Relaxed surfaces of MnTeIr (F-43m)

Miller indices refer to the conventional cell with roughly a = 6.2 Å. A slab's termination, or an adsorbate's site, needn't be the most stable one. Unless it was free, the lattice is the bulk crystal's, which may come from another functional.

A (111) slab (3 Ir, 3 Mn and 3 Te atoms, net moment 11.8 μB), relaxed in RPBE with the first 5 atoms held:
9
Lattice="4.4032 0 0 -2.2016 3.8133 0 0 0 23.308" pbc="T T F"
Te 0 2.542 5.899
Ir 2.202 1.271 6.898
Mn 0 0 7.648
Te 2.202 1.271 9.505
Ir 0 0 10.404
Mn 0 2.542 11.244
Te 0 0 13.132
Ir 0 2.542 13.879
Mn 2.202 1.271 14.73

A (111) slab with O added as an adsorbate (9 Ir, 9 Mn, 1 O and 9 Te atoms, net moment 34 μB), relaxed in RPBE with the first 15 atoms held:
28
Lattice="0 7.6266 0 -6.6048 3.8133 0 0 0 23.308" pbc="T T F"
Te -4.403 2.542 5.899
Te 0 2.542 5.899
Te -2.202 6.355 5.899
Ir -2.202 1.271 6.898
Ir -4.403 5.084 6.898
Ir 0 5.084 6.898
Mn 0 0 7.648
Mn -2.202 3.813 7.648
Mn -4.403 7.627 7.648
Te -2.202 1.271 9.505
Te -4.403 5.084 9.505
Te 0 5.084 9.505
Ir 0 0 10.404
Ir -2.202 3.813 10.404
Ir -4.403 7.627 10.404
Mn -4.404 2.542 11.254
Mn -2.202 6.356 11.254
Mn 0 2.542 11.351
Te -2.161 3.79 13.103
Te -4.417 7.637 13.109
Te -0.017 7.633 13.109
Ir -4.373 2.566 13.893
Ir -2.207 6.317 13.893
Ir -0.087 2.592 14.12
Mn -4.294 5.021 14.801
Mn -6.603 8.95 14.8
Mn -2.246 8.87 14.8
O -5.556 5.75 15.753

A (111) slab with O added as an adsorbate (9 Ir, 9 Mn, 1 O and 9 Te atoms, net moment 33.8 μB), relaxed in RPBE with the first 15 atoms held:
28
Lattice="0 7.6266 0 -6.6048 3.8133 0 0 0 23.308" pbc="T T F"
Te -4.403 2.542 5.899
Te 0 2.542 5.899
Te -2.202 6.355 5.899
Ir -2.202 1.271 6.898
Ir -4.403 5.084 6.898
Ir 0 5.084 6.898
Mn 0 0 7.648
Mn -2.202 3.813 7.648
Mn -4.403 7.627 7.648
Te -2.202 1.271 9.505
Te -4.403 5.084 9.505
Te 0 5.084 9.505
Ir 0 0 10.404
Ir -2.202 3.813 10.404
Ir -4.403 7.627 10.404
Mn -4.403 2.554 11.245
Mn -6.595 6.35 11.245
Mn -2.212 6.35 11.244
Te -2.134 3.774 13.126
Te -0.068 7.587 13.126
Te -4.403 7.705 13.126
Ir -4.403 2.658 13.864
Ir -6.505 6.298 13.864
Ir -2.302 6.297 13.865
Mn -2.201 1.271 14.751
Mn -4.403 5.084 14.779
Mn 0 5.084 14.751
O -4.402 5.085 16.375

A (111) slab (9 Ir, 9 Mn and 9 Te atoms, net moment 35.3 μB), relaxed in RPBE with the first 15 atoms held:
27
Lattice="0 7.6266 0 -6.6048 3.8133 0 0 0 23.308" pbc="T T F"
Te -4.403 2.542 5.899
Te 0 2.542 5.899
Te -2.202 6.355 5.899
Ir -2.202 1.271 6.898
Ir -4.403 5.084 6.898
Ir 0 5.084 6.898
Mn 0 0 7.648
Mn -2.202 3.813 7.648
Mn -4.403 7.627 7.648
Te -2.202 1.271 9.505
Te -4.403 5.084 9.505
Te 0 5.084 9.505
Ir 0 0 10.404
Ir -2.202 3.813 10.404
Ir -4.403 7.627 10.404
Mn -4.404 2.542 11.24
Mn 0 2.542 11.239
Mn -2.202 6.356 11.24
Te -6.592 3.806 13.135
Te -2.19 3.807 13.136
Te -4.391 7.619 13.135
Ir -6.592 6.348 13.882
Ir -2.187 6.35 13.874
Ir -4.391 10.159 13.874
Mn -2.188 1.265 14.725
Mn -4.395 5.08 14.722
Mn -6.593 8.889 14.725
